Relaxed structures: Cd4STe3

In Cd4STe3, one Te atom in 12 (site 2 of 2) was replaced by Cl, Sb or Bi. All runs used one cell of 32 atoms, in which the atoms and the lattice relaxed.

Cd4STe3 (Pmm2), relaxed in r2SCAN+rVV10:
{"group": "Pmm2", "cell": {"a": 4.493, "b": 9.016, "c": 6.304}, "sites": [["Cd", "1a", 0, 0, 0.0019], ["Cd", "1b", 0, 0.5, 0.9453], ["Cd", "2h", 0.5, 0.2696, 0.5026], ["S", "1d", 0.5, 0.5, 0.7392], ["Te", "1c", 0.5, 0, 0.7344], ["Te", "2g", 0, 0.2628, 0.2363]]}

Cl substituting for Te (site 2 of 2) in Cd4STe3 (Pmm2), 1 in 12, relaxed in r2SCAN:
32
Lattice="-9.0841 -0.0108 -6.3738 9.0841 -0.0108 -6.3738 0 -8.9945 -6.3892" pbc="T T T"
Cl 0 -6.76 -14.409
Te -4.473 -6.617 -14.254
Te 4.473 -6.617 -14.254
Te 0 -2.503 -14.279
Cd -4.558 -8.99 -12.761
Cd 0 -8.984 -12.762
Cd 4.558 -8.99 -12.761
Cd -4.601 -4.48 -12.351
Cd 4.601 -4.48 -12.351
Cd 0 -4.494 -12.225
Te -2.265 -8.955 -11.107
Te 2.265 -8.955 -11.107
S -6.88 -4.518 -11.067
S -2.34 -4.522 -11.083
S 2.34 -4.522 -11.083
S 6.88 -4.518 -11.067
Te -2.233 -0.031 -11.082
Te 2.233 -0.031 -11.082
Cd -6.809 -6.613 -9.626
Cd 6.809 -6.613 -9.626
Cd -2.302 -2.454 -9.568
Cd 2.302 -2.454 -9.568
Cd -6.822 -2.412 -9.586
Cd 6.822 -2.412 -9.586
Cd -2.318 -6.565 -9.544
Cd 2.318 -6.565 -9.544
Te 0 -6.646 -7.919
Te -4.56 -2.355 -7.888
Te 4.56 -2.355 -7.888
Te 0 -2.325 -7.923
Cd 0 -4.49 -6.063
Cd 0 -0.066 -0.08

Cl substituting for Te (site 2 of 2) in Cd4STe3 (Pmm2), 1 in 12, relaxed in PBEsol:
32
Lattice="-8.9467 -0.0059 -6.3051 8.9467 -0.0059 -6.3051 0 -8.9388 -6.3135" pbc="T T T"
Te -4.415 -6.579 -14.082
Cl 0 -6.646 -14.149
Te 4.415 -6.579 -14.082
Te 0 -2.431 -14.139
Cd -4.502 -8.94 -12.622
Cd 0 -8.924 -12.616
Cd 4.502 -8.94 -12.622
Cd -4.51 -4.454 -12.232
Cd 4.51 -4.454 -12.232
Cd 0 -4.413 -12.173
Te -2.242 -8.9 -10.973
Te 2.242 -8.9 -10.973
S -2.254 -4.507 -10.98
S 2.254 -4.507 -10.98
S -6.753 -4.487 -10.945
S 6.753 -4.487 -10.945
Te -2.196 -0.031 -10.94
Te 2.196 -0.031 -10.94
Cd -6.708 -6.564 -9.511
Cd 6.708 -6.564 -9.511
Cd -6.7 -2.394 -9.5
Cd -2.249 -2.449 -9.477
Cd 2.249 -2.449 -9.477
Cd 6.7 -2.394 -9.5
Cd -2.273 -6.53 -9.441
Cd 2.273 -6.53 -9.441
Te 0 -6.589 -7.809
Te -4.48 -2.347 -7.799
Te 0 -2.312 -7.819
Te 4.48 -2.347 -7.799
Cd 0 -4.451 -5.98
Cd 0 -0.04 -0.068

Cl substituting for Te (site 2 of 2) in Cd4STe3 (Pmm2), 1 in 12, relaxed in r2SCAN+rVV10:
32
Lattice="-9.036 -0.0095 -6.3257 9.036 -0.0095 -6.3257 0 -8.9339 -6.3392" pbc="T T T"
Cl 0 -6.685 -14.279
Te 0 -2.509 -14.162
Te -4.444 -6.56 -14.139
Te 4.444 -6.56 -14.139
Cd -4.538 -8.927 -12.664
Cd 0 -8.906 -12.664
Cd 4.538 -8.927 -12.664
Cd 0 -4.535 -12.151
Cd -4.587 -4.438 -12.245
Cd 4.587 -4.438 -12.245
Te -2.255 -8.892 -11.019
Te 2.255 -8.892 -11.019
S -6.85 -4.484 -10.982
S -2.329 -4.496 -11.013
S 2.329 -4.496 -11.013
S 6.85 -4.484 -10.982
Te -2.216 -0.027 -10.998
Te 2.216 -0.027 -10.998
Cd -6.783 -6.565 -9.544
Cd 6.783 -6.565 -9.544
Cd -2.313 -6.517 -9.467
Cd 2.313 -6.517 -9.467
Cd -6.79 -2.389 -9.509
Cd -2.285 -2.442 -9.505
Cd 2.285 -2.442 -9.505
Cd 6.79 -2.389 -9.509
Te 0 -6.6 -7.862
Te 0 -2.299 -7.865
Te -4.532 -2.339 -7.832
Te 4.532 -2.339 -7.832
Cd 0 -4.453 -6.02
Cd 0 -0.075 -0.093

Sb substituting for Te (site 2 of 2) in Cd4STe3 (Pmm2), 1 in 12, relaxed in r2SCAN:
32
Lattice="-8.9739 0.0053 -6.4194 8.9739 0.0053 -6.4194 0 -8.9997 -6.4118" pbc="T T T"
Te -2.255 -8.984 -17.56
Te 2.255 -8.984 -17.56
Te -4.459 -6.632 -14.363
Sb 0 -6.619 -14.36
Te 4.459 -6.632 -14.363
Te 0 -2.404 -14.341
Cd 0 -8.92 -12.853
Cd -4.467 -8.989 -12.847
Cd 4.467 -8.989 -12.847
Cd 0 -0.017 -12.845
Cd 0 -4.597 -12.469
Cd -4.468 -4.498 -12.499
Cd 4.468 -4.498 -12.499
S -6.718 -4.481 -11.188
S 6.718 -4.481 -11.188
S -2.252 -4.487 -11.13
S 2.252 -4.487 -11.13
Cd -2.257 -6.572 -9.633
Cd 2.257 -6.572 -9.633
Cd -6.81 -6.542 -9.64
Cd 6.81 -6.542 -9.64
Cd -6.736 -2.437 -9.637
Cd -2.241 -2.4 -9.637
Cd 2.241 -2.4 -9.637
Cd 6.736 -2.437 -9.637
Te 0 -6.644 -7.928
Te -4.49 -2.359 -7.935
Te 4.49 -2.359 -7.935
Te 0 -2.336 -7.926
Cd 0 -4.487 -6.074
Te -2.238 -0.007 -4.7
Te 2.238 -0.007 -4.7

Sb substituting for Te (site 2 of 2) in Cd4STe3 (Pmm2), 1 in 12, relaxed in PBEsol:
32
Lattice="-8.8738 0.0054 -6.3649 8.8738 0.0054 -6.3649 0 -8.8977 -6.357" pbc="T T T"
Te -2.23 -8.88 -17.408
Te 2.23 -8.88 -17.408
Te -4.408 -6.556 -14.241
Te 4.408 -6.556 -14.241
Sb 0 -6.537 -14.239
Te 0 -2.383 -14.217
Cd -4.418 -8.886 -12.737
Cd 4.418 -8.886 -12.737
Cd 0 -8.82 -12.747
Cd 0 -0.02 -12.738
Cd 0 -4.543 -12.355
Cd -4.417 -4.446 -12.394
Cd 4.417 -4.446 -12.394
S -6.643 -4.43 -11.095
S 6.643 -4.43 -11.095
S -2.227 -4.435 -11.035
S 2.227 -4.435 -11.035
Cd -6.731 -6.466 -9.561
Cd -2.232 -6.498 -9.55
Cd 2.232 -6.498 -9.55
Cd 6.731 -6.466 -9.561
Cd -6.663 -2.408 -9.556
Cd -2.217 -2.371 -9.554
Cd 2.217 -2.371 -9.554
Cd 6.663 -2.408 -9.556
Te 0 -6.57 -7.86
Te -4.442 -2.332 -7.867
Te 0 -2.312 -7.858
Te 4.442 -2.332 -7.867
Cd 0 -4.439 -6.021
Te -2.211 -0.007 -4.662
Te 2.211 -0.007 -4.662

Sb substituting for Te (site 2 of 2) in Cd4STe3 (Pmm2), 1 in 12, relaxed in r2SCAN+rVV10:
32
Lattice="-8.9192 0.0052 -6.3824 8.9192 0.0052 -6.3824 0 -8.9464 -6.3749" pbc="T T T"
Te -2.242 -8.928 -17.46
Te 2.242 -8.928 -17.46
Te -4.429 -6.59 -14.281
Sb 0 -6.573 -14.277
Te 4.429 -6.59 -14.281
Te 0 -2.399 -14.255
Cd -4.437 -8.935 -12.779
Cd 0 -8.867 -12.787
Cd 4.437 -8.935 -12.779
Cd 0 -0.02 -12.779
Cd 0 -4.573 -12.384
Cd -4.436 -4.472 -12.423
Cd 4.436 -4.472 -12.423
S -6.675 -4.455 -11.128
S -2.237 -4.458 -11.064
S 2.237 -4.458 -11.064
S 6.675 -4.455 -11.128
Cd -6.769 -6.502 -9.588
Cd -2.244 -6.534 -9.578
Cd 2.244 -6.534 -9.578
Cd 6.769 -6.502 -9.588
Cd -6.697 -2.424 -9.582
Cd -2.227 -2.38 -9.581
Cd 2.227 -2.38 -9.581
Cd 6.697 -2.424 -9.582
Te 0 -6.603 -7.881
Te -4.464 -2.348 -7.888
Te 0 -2.328 -7.877
Te 4.464 -2.348 -7.888
Cd 0 -4.464 -6.031
Te -2.222 -0.008 -4.672
Te 2.222 -0.008 -4.672

Bi substituting for Te (site 2 of 2) in Cd4STe3 (Pmm2), 1 in 12, relaxed in r2SCAN:
32
Lattice="-8.9891 0.0054 -6.4331 8.9891 0.0054 -6.4331 0 -9.0135 -6.4253" pbc="T T T"
Te -4.459 -6.642 -14.389
Bi 0 -6.625 -14.388
Te 4.459 -6.642 -14.389
Te 0 -2.424 -14.378
Cd -4.47 -9.003 -12.873
Cd 4.47 -9.003 -12.873
Cd 0 -0.029 -12.889
Cd 0 -8.984 -12.832
Cd -4.467 -4.496 -12.534
Cd 4.467 -4.496 -12.534
Cd 0 -4.563 -12.437
S -6.724 -4.474 -11.231
S 6.724 -4.474 -11.231
Te -2.256 0.005 -11.188
Te 2.256 0.005 -11.188
S -2.267 -4.488 -11.134
S 2.267 -4.488 -11.134
Cd -6.779 -6.553 -9.716
Cd 6.779 -6.553 -9.716
Cd -6.745 -2.444 -9.658
Cd 6.745 -2.444 -9.658
Cd -2.264 -6.58 -9.64
Cd 2.264 -6.58 -9.64
Cd -2.253 -2.395 -9.647
Cd 2.253 -2.395 -9.647
Te -4.503 -2.357 -7.951
Te 4.503 -2.357 -7.951
Te 0 -6.661 -7.944
Te 0 -2.347 -7.948
Cd 0 -4.499 -6.099
Te -2.254 -0.006 -4.696
Te 2.254 -0.006 -4.696

Bi substituting for Te (site 2 of 2) in Cd4STe3 (Pmm2), 1 in 12, relaxed in PBEsol:
32
Lattice="-8.8889 0.0056 -6.3805 8.8889 0.0056 -6.3805 0 -8.911 -6.3725" pbc="T T T"
Te -4.407 -6.565 -14.271
Te 4.407 -6.565 -14.271
Bi 0 -6.543 -14.273
Te 0 -2.405 -14.258
Cd -4.421 -8.9 -12.768
Cd 4.421 -8.9 -12.768
Cd 0 -0.034 -12.788
Cd 0 -8.882 -12.728
Cd -4.415 -4.444 -12.432
Cd 4.415 -4.444 -12.432
Cd 0 -4.51 -12.325
S -6.648 -4.422 -11.142
S 6.648 -4.422 -11.142
Te -2.23 0.006 -11.096
Te 2.23 0.006 -11.096
S -2.242 -4.436 -11.041
S 2.242 -4.436 -11.041
Cd -6.698 -6.476 -9.641
Cd -2.239 -6.506 -9.559
Cd 2.239 -6.506 -9.559
Cd 6.698 -6.476 -9.641
Cd -6.672 -2.415 -9.579
Cd -2.229 -2.366 -9.567
Cd 2.229 -2.366 -9.567
Cd 6.672 -2.415 -9.579
Te 0 -6.587 -7.878
Te -4.454 -2.33 -7.887
Te 0 -2.32 -7.883
Te 4.454 -2.33 -7.887
Cd 0 -4.45 -6.048
Te -2.228 -0.006 -4.658
Te 2.228 -0.006 -4.658

Bi substituting for Te (site 2 of 2) in Cd4STe3 (Pmm2), 1 in 12, relaxed in r2SCAN+rVV10:
32
Lattice="-8.9338 0.0058 -6.3957 8.9338 0.0058 -6.3957 0 -8.9592 -6.3875" pbc="T T T"
Te -4.427 -6.599 -14.306
Bi 0 -6.579 -14.306
Te 4.427 -6.599 -14.306
Te 0 -2.422 -14.29
Cd -4.439 -8.948 -12.803
Cd 0 -8.927 -12.762
Cd 4.439 -8.948 -12.803
Cd -4.434 -4.469 -12.457
Cd 4.434 -4.469 -12.457
Cd 0 -4.54 -12.351
S -6.68 -4.447 -11.171
S 6.68 -4.447 -11.171
S -2.253 -4.458 -11.067
S 2.253 -4.458 -11.067
Te -2.242 0.008 -11.126
Te 2.242 0.008 -11.126
Cd -6.738 -6.513 -9.665
Cd 6.738 -6.513 -9.665
Cd -2.251 -6.54 -9.583
Cd 2.251 -6.54 -9.583
Cd -6.706 -2.431 -9.602
Cd -2.238 -2.373 -9.59
Cd 2.238 -2.373 -9.59
Cd 6.706 -2.431 -9.602
Te 0 -6.619 -7.896
Te -4.476 -2.346 -7.905
Te 0 -2.335 -7.898
Te 4.476 -2.346 -7.905
Cd 0 -4.474 -6.055
Te -2.238 -0.006 -4.665
Te 2.238 -0.006 -4.665
Cd 0 -0.045 -0.033
